Relaxed structures from a DFT study of an adlayer of SiH3 on Si-terminated tetragonal MoSi2(112)

They can include metastable forms and reference structures, such as a clean host or a free molecule. Learned potentials proposed many of the starting structures, and made any amorphous part.

A slab (H36Mo24Si72), relaxed in rev-vdW-DF2 with the first 48 atoms held:
132
Lattice="12.8556 0 0 -3.222 9.6417 0 0 0 25" pbc="T T F"
Si 3.178 3.18 6
Si 9.606 3.18 6
Si -0.039 6.394 6
Si 6.389 6.394 6
Si 3.172 9.608 6
Si 9.6 9.608 6
Si 5.609 2.397 6.673
Si 12.036 2.397 6.673
Si 2.392 5.611 6.673
Si 8.82 5.611 6.673
Si -0.825 8.825 6.673
Si 5.603 8.825 6.673
Mo 1.581 1.583 7.321
Mo 8.009 1.583 7.321
Mo 4.793 4.797 7.321
Mo 11.22 4.797 7.321
Mo 1.576 8.011 7.321
Mo 8.004 8.011 7.321
Si 3.982 0.769 7.968
Si 10.41 0.769 7.968
Si 0.765 3.983 7.968
Si 7.193 3.983 7.968
Si 3.977 7.197 7.968
Si 10.404 7.197 7.968
Si 3.196 3.199 8.641
Si 9.624 3.199 8.641
Si -0.02 6.413 8.641
Si 6.407 6.413 8.641
Si 3.191 9.627 8.641
Si 9.619 9.627 8.641
Mo 5.597 2.385 9.289
Mo 12.024 2.385 9.289
Mo 2.38 5.599 9.289
Mo 8.808 5.599 9.289
Mo -0.836 8.813 9.289
Mo 5.591 8.813 9.289
Si 1.57 1.571 9.937
Si 7.997 1.571 9.937
Si 4.781 4.785 9.937
Si 11.209 4.785 9.937
Si 1.564 7.999 9.937
Si 7.992 7.999 9.937
Si 4 0.787 10.609
Si 10.428 0.787 10.609
Si 0.784 4.001 10.609
Si 7.212 4.001 10.609
Si 3.995 7.215 10.609
Si 10.423 7.215 10.609
Mo 3.175 3.198 11.243
Mo 9.645 3.17 11.283
Mo -0.027 6.387 11.298
Mo 6.398 6.386 11.274
Mo 3.194 9.621 11.285
Mo 9.595 9.61 11.255
Si -0.791 2.386 11.882
Si 2.404 5.618 11.921
Si 8.824 5.574 11.934
Si -0.83 8.82 11.896
Si 5.596 8.8 11.916
Si 5.6 2.381 12.027
Si 8.067 1.568 12.537
Si 1.612 1.601 12.6
Si -1.571 4.783 12.65
Si 4.863 4.788 12.639
Si 8.022 7.958 12.592
Si 1.58 7.988 12.693
Mo 3.944 0.775 13.157
Mo 10.41 7.248 13.22
Mo 4.002 7.275 13.226
Mo 10.47 0.75 13.259
Mo 0.873 3.953 13.265
Mo 7.32 3.987 13.269
Si 3.281 3.126 13.749
Si 9.786 3.165 13.845
Si -3.123 9.579 13.753
Si 6.273 0.085 13.863
Si 6.408 6.338 13.877
Si -0.098 6.427 13.862
Si -0.364 2.091 14.555
Si 3.12 5.308 14.611
Si 9.323 5.328 14.625
Si 5.971 8.527 14.598
Si -0.322 8.597 14.613
H 7.964 9.552 14.62
H 1.114 3.7 15.027
Si 7.1 1.944 15.073
Si 9.326 1.412 15.445
Si 6.281 4.415 15.512
Si 0.032 4.948 15.546
Si 3.105 7.791 15.53
Si 3.285 1.438 15.55
H 9.708 2.968 15.59
H 5.85 5.94 15.577
Si 9.6 7.787 15.581
H 3.143 2.925 15.846
H 4.952 3.826 15.823
H 8.173 7.401 15.839
H 2.786 9.27 15.812
H 1.752 7.245 15.865
H 9.548 9.27 15.925
H 1.891 1.085 15.985
H -1.231 4.287 15.965
H 4.242 1.077 16.635
H 10.039 1.126 16.723
H 0.854 5.247 16.738
H 3.961 7.507 16.724
H 7.033 4.477 16.802
H 10.386 7.299 16.751
Si -0.363 2.098 16.996
Si 9.416 5.105 17.116
Si 3.218 5.16 17.148
Si -0.225 8.333 17.073
Si 6.205 8.392 17.058
Si 6.47 1.88 17.441
H 0.828 2.922 17.364
H -0.417 6.897 17.421
H 9.099 3.695 17.48
H 6.113 6.966 17.484
H 7.538 8.9 17.495
H -0.186 0.749 17.603
H 2.8 3.805 17.613
H 4.618 5.37 17.621
H 1.107 8.73 17.613
H 11.313 2.728 17.655
H 10.761 5.381 17.702
H 6.151 0.479 17.841
H 8.428 5.975 17.82
H -1.258 9.124 17.807
H 5.171 9.17 17.803
H 2.357 6.125 17.897
H 5.397 2.779 17.958
H 7.753 2.238 18.121

A slab (H36Mo24Si72), relaxed in rev-vdW-DF2 with the first 48 atoms held:
132
Lattice="12.8556 0 0 -3.222 9.6417 0 0 0 25" pbc="T T F"
Si 3.178 3.18 6
Si 9.606 3.18 6
Si -0.039 6.394 6
Si 6.389 6.394 6
Si 3.172 9.608 6
Si 9.6 9.608 6
Si 5.609 2.397 6.673
Si 12.036 2.397 6.673
Si 2.392 5.611 6.673
Si 8.82 5.611 6.673
Si -0.825 8.825 6.673
Si 5.603 8.825 6.673
Mo 1.581 1.583 7.321
Mo 8.009 1.583 7.321
Mo 4.793 4.797 7.321
Mo 11.22 4.797 7.321
Mo 1.576 8.011 7.321
Mo 8.004 8.011 7.321
Si 3.982 0.769 7.968
Si 10.41 0.769 7.968
Si 0.765 3.983 7.968
Si 7.193 3.983 7.968
Si 3.977 7.197 7.968
Si 10.404 7.197 7.968
Si 3.196 3.199 8.641
Si 9.624 3.199 8.641
Si -0.02 6.413 8.641
Si 6.407 6.413 8.641
Si 3.191 9.627 8.641
Si 9.619 9.627 8.641
Mo 5.597 2.385 9.289
Mo 12.024 2.385 9.289
Mo 2.38 5.599 9.289
Mo 8.808 5.599 9.289
Mo -0.836 8.813 9.289
Mo 5.591 8.813 9.289
Si 1.57 1.571 9.937
Si 7.997 1.571 9.937
Si 4.781 4.785 9.937
Si 11.209 4.785 9.937
Si 1.564 7.999 9.937
Si 7.992 7.999 9.937
Si 4 0.787 10.609
Si 10.428 0.787 10.609
Si 0.784 4.001 10.609
Si 7.212 4.001 10.609
Si 3.995 7.215 10.609
Si 10.423 7.215 10.609
Mo 3.176 3.177 11.254
Mo 9.604 3.177 11.254
Mo -0.04 6.391 11.254
Mo 6.387 6.391 11.254
Mo 3.171 9.604 11.254
Mo 9.599 9.604 11.254
Si 5.545 2.407 11.842
Si 11.973 2.406 11.842
Si 2.329 5.62 11.842
Si 8.757 5.62 11.842
Si -0.887 8.834 11.842
Si 5.54 8.834 11.842
Si 1.745 1.565 12.597
Si 8.174 1.565 12.597
Si -1.471 4.779 12.597
Si 4.957 4.779 12.598
Si 1.74 7.993 12.598
Si 8.168 7.993 12.597
Mo 4.048 0.77 13.273
Mo 10.476 0.77 13.274
Mo 0.832 3.984 13.273
Mo 7.26 3.984 13.273
Mo -2.385 7.198 13.273
Mo 4.043 7.198 13.273
Si -0.207 1.813 14.069
Si 6.221 1.813 14.067
Si 3.004 5.027 14.068
Si 9.433 5.026 14.068
Si -0.213 8.242 14.069
Si 6.216 8.24 14.067
Si 3.083 2.811 14.568
Si 9.511 2.811 14.57
Si -0.134 6.025 14.568
Si 6.294 6.024 14.569
Si 3.077 9.239 14.569
Si 9.505 9.238 14.568
Si 3.184 0.459 15.59
Si 9.612 0.456 15.59
Si -0.03 3.672 15.59
Si 6.397 3.671 15.59
Si 3.181 6.885 15.591
Si 9.608 6.885 15.59
H -0.36 2.079 15.746
H 6.068 2.079 15.746
H 2.851 5.294 15.747
H 9.279 5.294 15.747
H -0.369 8.508 15.746
H 6.059 8.507 15.747
H 1.768 0.821 15.885
H 8.196 0.82 15.883
H 4.98 4.031 15.884
H 11.408 4.032 15.885
H 1.764 7.246 15.886
H 8.192 7.246 15.884
H 3.952 0.513 16.865
H 10.379 0.513 16.865
H 0.737 3.727 16.865
H 7.164 3.728 16.865
H 3.95 6.941 16.865
H 10.376 6.942 16.864
Si 3.163 2.997 17.125
Si 9.591 2.997 17.125
Si -0.055 6.211 17.125
Si 6.374 6.21 17.125
Si 3.158 9.425 17.125
Si 9.585 9.424 17.125
H -0.225 1.212 17.52
H 6.203 1.212 17.52
H 2.988 4.427 17.52
H 9.414 4.426 17.521
H -0.232 7.64 17.52
H 6.195 7.639 17.52
H 4.492 2.593 17.675
H 10.92 2.592 17.675
H 1.273 5.807 17.676
H 7.703 5.808 17.675
H -1.942 9.02 17.675
H 4.486 9.021 17.675
H 2.13 2.213 17.87
H 8.558 2.211 17.87
H -1.089 5.426 17.869
H 5.341 5.424 17.87
H 2.125 8.64 17.871
H 8.552 8.639 17.87

A slab (H39Mo24Si73), relaxed in rev-vdW-DF2 with the first 48 atoms held:
136
Lattice="12.8556 0 0 -3.222 9.6417 0 0 0 25" pbc="T T F"
Si 3.178 3.18 6
Si 9.606 3.18 6
Si -0.039 6.394 6
Si 6.389 6.394 6
Si 3.172 9.608 6
Si 9.6 9.608 6
Si 5.609 2.397 6.673
Si 12.036 2.397 6.673
Si 2.392 5.611 6.673
Si 8.82 5.611 6.673
Si -0.825 8.825 6.673
Si 5.603 8.825 6.673
Mo 1.581 1.583 7.321
Mo 8.009 1.583 7.321
Mo 4.793 4.797 7.321
Mo 11.22 4.797 7.321
Mo 1.576 8.011 7.321
Mo 8.004 8.011 7.321
Si 3.982 0.769 7.968
Si 10.41 0.769 7.968
Si 0.765 3.983 7.968
Si 7.193 3.983 7.968
Si 3.977 7.197 7.968
Si 10.404 7.197 7.968
Si 3.196 3.199 8.641
Si 9.624 3.199 8.641
Si -0.02 6.413 8.641
Si 6.407 6.413 8.641
Si 3.191 9.627 8.641
Si 9.619 9.627 8.641
Mo 5.597 2.385 9.289
Mo 12.024 2.385 9.289
Mo 2.38 5.599 9.289
Mo 8.808 5.599 9.289
Mo -0.836 8.813 9.289
Mo 5.591 8.813 9.289
Si 1.57 1.571 9.937
Si 7.997 1.571 9.937
Si 4.781 4.785 9.937
Si 11.209 4.785 9.937
Si 1.564 7.999 9.937
Si 7.992 7.999 9.937
Si 4 0.787 10.609
Si 10.428 0.787 10.609
Si 0.784 4.001 10.609
Si 7.212 4.001 10.609
Si 3.995 7.215 10.609
Si 10.423 7.215 10.609
Mo 3.173 3.186 11.306
Mo 9.621 3.203 11.26
Mo -0.013 6.39 11.284
Mo 6.398 6.384 11.261
Mo 3.172 9.606 11.259
Mo 9.622 9.615 11.291
Si 5.614 2.37 11.931
Si 8.815 5.615 11.901
Si -0.807 8.811 11.95
Si 5.609 8.809 11.909
Si 12.028 2.36 12
Si 2.387 5.596 11.979
Si 11.233 4.846 12.495
Si 1.645 1.524 12.603
Si 8.014 1.52 12.633
Si 4.856 4.762 12.601
Si 8.033 7.979 12.632
Si 1.617 7.989 12.658
Mo 10.402 0.757 13.17
Mo 7.276 4.023 13.213
Mo 4.06 7.207 13.22
Mo 10.43 7.245 13.218
Mo 4.049 0.791 13.267
Mo 0.761 3.991 13.403
Si 12.771 0.017 13.808
Si 3.22 3.091 13.809
Si 9.592 3.091 13.754
Si 6.436 6.332 13.804
Si -0.01 6.358 13.795
Si 3.187 9.525 13.813
Si 6.329 2.054 14.622
Si 9.197 5.362 14.625
Si 6.304 8.483 14.641
Si 3.383 5.264 14.729
Si -0.37 8.459 14.701
Si -1.297 4.014 14.929
Si 0.541 1.908 15.075
Si 9.591 1.311 15.511
H 1.981 1.707 15.451
Si 6.433 4.493 15.529
H -1.484 5.389 15.518
Si 3.267 7.783 15.527
Si 9.7 7.789 15.587
H 2.923 9.315 15.571
H 9.07 2.749 15.671
H 6.085 6.006 15.657
Si 3.722 1.207 15.847
H 8.249 7.433 15.818
H 8.296 0.638 15.877
H 5.065 3.973 15.87
Si 1.033 4.546 15.938
H 11.209 3.04 16.008
H 1.895 7.42 15.959
H 9.734 9.2 16.123
H 3.795 2.621 16.319
H 1.115 5.963 16.346
H 4.969 0.594 16.45
H 10.479 1.187 16.702
H 2.026 3.729 16.69
H 10.41 7.049 16.68
H 4.167 7.798 16.711
H -0.199 4.205 16.755
H 7.209 4.356 16.791
H 2.77 0.642 16.864
Si 6.553 1.729 17.137
Si 6.582 8.316 17.114
Si 9.427 5.074 17.152
Si -0.353 8.111 17.166
Si 3.669 5.231 17.274
Si 0.064 1.814 17.514
H 7.849 2.362 17.531
H 9.078 3.678 17.54
H -0.462 6.651 17.462
H 6.603 6.884 17.503
H 6.699 0.325 17.625
H 10.827 5.24 17.649
H 4.966 5.884 17.603
H 7.868 8.896 17.583
H 0.963 8.555 17.719
H 3.768 3.853 17.826
H 5.496 2.425 17.931
H 8.533 5.986 17.921
H -1.443 8.771 17.941
H 5.491 8.983 17.89
H 12.685 0.419 17.982
H 2.591 5.969 18.003
H 11.804 2.645 18.056
H 1.347 2.249 18.15

A slab (H39Mo24Si73), relaxed in rev-vdW-DF2 with the first 48 atoms held:
136
Lattice="12.8556 0 0 -3.222 9.6417 0 0 0 25" pbc="T T F"
Si 3.178 3.18 6
Si 9.606 3.18 6
Si -0.039 6.394 6
Si 6.389 6.394 6
Si 3.172 9.608 6
Si 9.6 9.608 6
Si 5.609 2.397 6.673
Si 12.036 2.397 6.673
Si 2.392 5.611 6.673
Si 8.82 5.611 6.673
Si -0.825 8.825 6.673
Si 5.603 8.825 6.673
Mo 1.581 1.583 7.321
Mo 8.009 1.583 7.321
Mo 4.793 4.797 7.321
Mo 11.22 4.797 7.321
Mo 1.576 8.011 7.321
Mo 8.004 8.011 7.321
Si 3.982 0.769 7.968
Si 10.41 0.769 7.968
Si 0.765 3.983 7.968
Si 7.193 3.983 7.968
Si 3.977 7.197 7.968
Si 10.404 7.197 7.968
Si 3.196 3.199 8.641
Si 9.624 3.199 8.641
Si -0.02 6.413 8.641
Si 6.407 6.413 8.641
Si 3.191 9.627 8.641
Si 9.619 9.627 8.641
Mo 5.597 2.385 9.289
Mo 12.024 2.385 9.289
Mo 2.38 5.599 9.289
Mo 8.808 5.599 9.289
Mo -0.836 8.813 9.289
Mo 5.591 8.813 9.289
Si 1.57 1.571 9.937
Si 7.997 1.571 9.937
Si 4.781 4.785 9.937
Si 11.209 4.785 9.937
Si 1.564 7.999 9.937
Si 7.992 7.999 9.937
Si 4 0.787 10.609
Si 10.428 0.787 10.609
Si 0.784 4.001 10.609
Si 7.212 4.001 10.609
Si 3.995 7.215 10.609
Si 10.423 7.215 10.609
Mo 3.164 3.18 11.329
Mo 9.622 3.198 11.268
Mo -0.024 6.394 11.266
Mo 6.398 6.386 11.266
Mo 3.185 9.609 11.259
Mo 9.622 9.61 11.28
Si 5.603 2.371 11.932
Si 12.045 2.365 11.946
Si 8.814 5.609 11.896
Si -0.801 8.806 11.936
Si 5.619 8.822 11.908
Si 2.381 5.596 11.976
Si -1.616 4.838 12.472
Si 1.653 1.505 12.645
Si 8.018 1.522 12.621
Si 4.839 4.757 12.616
Si 8.032 7.98 12.621
Si 1.626 7.997 12.651
Mo 4.072 0.762 13.25
Mo 10.45 0.783 13.2
Mo 7.264 4.026 13.226
Mo 4.074 7.222 13.212
Mo 10.424 7.209 13.223
Mo 0.693 4.03 13.36
Si 9.551 3.082 13.771
Si 6.432 6.337 13.783
Si -0.002 6.376 13.758
Si 3.195 9.53 13.822
Si 9.596 9.537 13.803
Si 3.15 3.072 13.932
Si 6.225 2.048 14.639
Si 9.157 5.351 14.631
Si 6.289 8.482 14.635
Si 3.378 5.311 14.714
Si -0.296 8.449 14.698
Si 0.122 1.943 14.806
Si -1.36 4.122 14.912
H 2.574 2.741 15.313
Si 9.561 1.294 15.501
Si 3.294 7.776 15.528
H 9.058 2.758 15.618
Si 6.429 4.488 15.55
H -1.427 5.445 15.615
Si 9.576 7.756 15.551
H 2.928 9.296 15.598
H 9.235 9.242 15.733
H 8.239 0.654 15.812
Si 3.64 1.163 15.772
H 6.141 5.986 15.759
H 8.173 7.271 15.827
H 5.062 3.959 15.889
Si 0.984 4.604 15.901
H 1.923 7.351 15.882
H 11.24 3.065 15.963
H 2.196 0.889 16.118
H 0.908 6.008 16.367
H 4.349 0.098 16.597
H 4.046 2.354 16.57
H 2.071 3.866 16.606
H 10.386 1.22 16.738
H 4.164 7.763 16.737
H -0.148 4.074 16.768
H 7.228 4.208 16.779
H 10.312 7.508 16.821
Si 6.562 8.367 17.124
Si 6.552 1.79 17.15
Si 9.375 5.05 17.153
Si 3.657 5.226 17.248
Si -0.135 8.099 17.181
Si 0.25 1.71 17.271
H -0.808 6.795 17.47
H 0.292 0.261 17.605
H 6.374 0.37 17.571
H 7.933 2.154 17.575
H 9.2 3.629 17.56
H 10.744 5.414 17.623
H 6.519 6.948 17.556
H 7.88 8.903 17.573
H 3.726 3.823 17.743
H 4.947 5.85 17.667
H 1.224 7.952 17.788
H 1.454 2.327 17.896
H 11.88 2.264 17.928
H 8.392 5.88 17.907
H 5.503 9.102 17.883
H 5.625 2.624 17.969
H 2.556 5.934 17.973
H -0.883 9.122 17.965

A slab (H39Mo24Si73), relaxed in rev-vdW-DF2 with the first 48 atoms held:
136
Lattice="12.8556 0 0 -3.222 9.6417 0 0 0 25" pbc="T T F"
Si 3.178 3.18 6
Si 9.606 3.18 6
Si -0.039 6.394 6
Si 6.389 6.394 6
Si 3.172 9.608 6
Si 9.6 9.608 6
Si 5.609 2.397 6.673
Si 12.036 2.397 6.673
Si 2.392 5.611 6.673
Si 8.82 5.611 6.673
Si -0.825 8.825 6.673
Si 5.603 8.825 6.673
Mo 1.581 1.583 7.321
Mo 8.009 1.583 7.321
Mo 4.793 4.797 7.321
Mo 11.22 4.797 7.321
Mo 1.576 8.011 7.321
Mo 8.004 8.011 7.321
Si 3.982 0.769 7.968
Si 10.41 0.769 7.968
Si 0.765 3.983 7.968
Si 7.193 3.983 7.968
Si 3.977 7.197 7.968
Si 10.404 7.197 7.968
Si 3.196 3.199 8.641
Si 9.624 3.199 8.641
Si -0.02 6.413 8.641
Si 6.407 6.413 8.641
Si 3.191 9.627 8.641
Si 9.619 9.627 8.641
Mo 5.597 2.385 9.289
Mo 12.024 2.385 9.289
Mo 2.38 5.599 9.289
Mo 8.808 5.599 9.289
Mo -0.836 8.813 9.289
Mo 5.591 8.813 9.289
Si 1.57 1.571 9.937
Si 7.997 1.571 9.937
Si 4.781 4.785 9.937
Si 11.209 4.785 9.937
Si 1.564 7.999 9.937
Si 7.992 7.999 9.937
Si 4 0.787 10.609
Si 10.428 0.787 10.609
Si 0.784 4.001 10.609
Si 7.212 4.001 10.609
Si 3.995 7.215 10.609
Si 10.423 7.215 10.609
Mo 3.167 3.168 11.244
Mo 9.616 3.189 11.256
Mo -0.001 6.398 11.28
Mo 6.378 6.4 11.28
Mo 3.188 9.604 11.282
Mo 9.613 9.609 11.266
Si 5.6 2.397 11.916
Si 12.046 2.377 11.946
Si 8.835 5.602 11.902
Si -0.838 8.826 11.915
Si 2.409 5.551 11.985
Si 5.6 8.826 11.95
Si 8.049 1.576 12.617
Si 11.245 4.787 12.599
Si 1.559 8.043 12.602
Si 8.066 8.004 12.61
Si 1.636 1.563 12.669
Si 4.793 4.736 12.702
Mo 4.023 0.798 13.219
Mo 10.476 0.809 13.224
Mo 7.25 4.042 13.22
Mo -2.406 7.217 13.203
Mo 0.748 3.98 13.323
Mo 4.081 7.244 13.379
Si 6.498 6.388 13.721
Si 9.606 3.122 13.768
Si 3.262 3.227 13.761
Si -0.021 6.324 13.781
Si -3.173 9.525 13.78
Si 3.171 9.621 13.798
H 2.398 7.016 13.901
Si 6.143 2.105 14.632
Si 9.344 5.257 14.625
Si -0.294 8.456 14.643
Si -0.145 1.954 14.731
Si 6.442 8.509 14.682
Si 9.546 1.339 15.506
Si -0.617 4.318 15.534
Si 6.719 4.637 15.542
Si 1.999 4.709 15.494
Si 4.082 5.668 15.499
Si 9.632 7.725 15.539
H 2.416 9.266 15.493
Si 3.417 1.363 15.644
H 9.029 2.792 15.617
H 5.082 4.378 15.638
H -1.205 5.704 15.586
Si 3.43 8.115 15.723
H 8.231 0.71 15.834
H 11.098 3.352 15.754
H 8.223 7.287 15.825
H 9.396 9.222 15.766
H 1.945 1.168 15.921
H 6.587 6.057 16.034
H 1.25 5.875 16.118
H 3.688 2.711 16.247
H 2.428 7.248 16.406
H 2.074 3.745 16.613
H 4.109 0.527 16.683
H 10.396 1.29 16.726
H 4.326 8.688 16.741
H 7.047 3.983 16.845
H 10.369 7.39 16.794
H 0.005 4.198 16.888
Si 6.277 1.846 17.142
Si 9.428 4.98 17.15
Si -0.159 8.137 17.098
Si 0.086 1.781 17.229
Si 6.694 8.487 17.186
H -0.512 6.725 17.433
H 0.236 0.349 17.602
H 6.037 0.453 17.617
H 7.657 2.17 17.613
H 9.202 3.571 17.578
H 8.067 8.899 17.586
H 10.787 5.335 17.655
H 6.509 7.09 17.666
H 1.204 8.345 17.667
H 1.274 2.471 17.804
H -1.094 9.028 17.841
H 11.723 2.284 17.937
H 5.317 2.726 17.869
H 8.439 5.84 17.863
Si 4.157 5.878 17.924
H 5.739 9.333 17.967
H 5.346 5.12 18.427
H 2.922 5.152 18.364
H 4.128 7.223 18.567

A slab (H39Mo24Si73), relaxed in rev-vdW-DF2 with the first 48 atoms held:
136
Lattice="12.8556 0 0 -3.222 9.6417 0 0 0 25" pbc="T T F"
Si 3.178 3.18 6
Si 9.606 3.18 6
Si -0.039 6.394 6
Si 6.389 6.394 6
Si 3.172 9.608 6
Si 9.6 9.608 6
Si 5.609 2.397 6.673
Si 12.036 2.397 6.673
Si 2.392 5.611 6.673
Si 8.82 5.611 6.673
Si -0.825 8.825 6.673
Si 5.603 8.825 6.673
Mo 1.581 1.583 7.321
Mo 8.009 1.583 7.321
Mo 4.793 4.797 7.321
Mo 11.22 4.797 7.321
Mo 1.576 8.011 7.321
Mo 8.004 8.011 7.321
Si 3.982 0.769 7.968
Si 10.41 0.769 7.968
Si 0.765 3.983 7.968
Si 7.193 3.983 7.968
Si 3.977 7.197 7.968
Si 10.404 7.197 7.968
Si 3.196 3.199 8.641
Si 9.624 3.199 8.641
Si -0.02 6.413 8.641
Si 6.407 6.413 8.641
Si 3.191 9.627 8.641
Si 9.619 9.627 8.641
Mo 5.597 2.385 9.289
Mo 12.024 2.385 9.289
Mo 2.38 5.599 9.289
Mo 8.808 5.599 9.289
Mo -0.836 8.813 9.289
Mo 5.591 8.813 9.289
Si 1.57 1.571 9.937
Si 7.997 1.571 9.937
Si 4.781 4.785 9.937
Si 11.209 4.785 9.937
Si 1.564 7.999 9.937
Si 7.992 7.999 9.937
Si 4 0.787 10.609
Si 10.428 0.787 10.609
Si 0.784 4.001 10.609
Si 7.212 4.001 10.609
Si 3.995 7.215 10.609
Si 10.423 7.215 10.609
Mo 3.185 3.175 11.262
Mo 9.617 3.204 11.281
Mo -0.019 6.408 11.285
Mo 6.396 6.385 11.27
Mo 3.181 9.618 11.274
Mo 9.624 9.599 11.302
Si 5.622 2.397 11.926
Si 2.397 5.598 11.907
Si 8.808 5.611 11.926
Si -0.816 8.809 11.942
Si 5.609 8.803 11.929
Si 12.027 2.347 11.989
Si -1.61 4.853 12.488
Si 1.647 1.534 12.578
Si 8.025 1.551 12.609
Si 4.825 4.787 12.642
Si 1.605 8.002 12.65
Si 8.045 7.978 12.658
Mo 4.049 0.826 13.244
Mo 10.398 0.75 13.194
Mo 0.78 3.973 13.218
Mo 4.013 7.216 13.224
Mo 7.256 4.014 13.259
Mo -2.407 7.239 13.259
Si 3.21 3.199 13.74
Si 12.777 0.069 13.845
Si 9.6 3.079 13.816
Si 0.081 6.333 13.814
Si 6.392 6.329 13.823
Si 3.207 9.525 13.764
Si 2.709 5.366 14.555
Si -0.31 8.491 14.627
Si 6.174 1.99 14.679
Si 9.22 5.353 14.664
Si 6.264 8.473 14.662
Si -1.155 4.082 14.888
Si 0.576 2.054 15.046
Si 6.243 4.521 15.541
H 1.913 1.133 15.649
Si 9.661 1.335 15.565
Si 3.462 1.432 15.594
Si 9.651 7.828 15.608
H 9.221 2.815 15.706
H 6.046 6.054 15.676
Si 3.493 7.742 15.685
H 11.473 2.932 15.845
H 4.834 4.16 15.848
H 8.212 7.429 15.831
H -1.112 5.218 15.859
H 2.007 7.757 15.904
H 8.33 0.809 15.988
H 3.359 2.835 16.147
H 9.585 9.271 16.079
H 3.875 9.08 16.234
H 10.595 1.234 16.723
H 4.086 6.82 16.727
H 3.832 0.696 16.847
H 7.044 4.304 16.781
H 10.359 7.204 16.767
H 1.268 4.067 16.916
Si 2.376 5.072 16.921
Si -0.231 8.172 17.056
Si 6.21 1.828 17.175
Si 9.344 5.06 17.177
H -0.432 6.7 17.224
Si 6.408 8.277 17.172
Si 0.249 1.961 17.475
H 5.916 0.437 17.615
H 8.984 3.67 17.583
H 6.369 6.851 17.6
H 7.712 8.831 17.636
H 7.562 2.193 17.681
H 3.543 4.52 17.674
H 10.722 5.267 17.708
H 1.851 6.23 17.693
H 1.07 8.495 17.712
H 5.214 2.725 17.837
H -1.293 8.903 17.811
H 12.448 0.696 17.925
H 8.417 5.981 17.893
H 5.333 8.999 17.916
H -0.549 3.101 18.017
H 1.627 1.969 18.061
H -0.489 5.636 19.723
H 1.572 4.379 20.023
H 1.523 6.765 20.502
Si 0.741 5.498 20.553
H 0.36 5.202 21.963
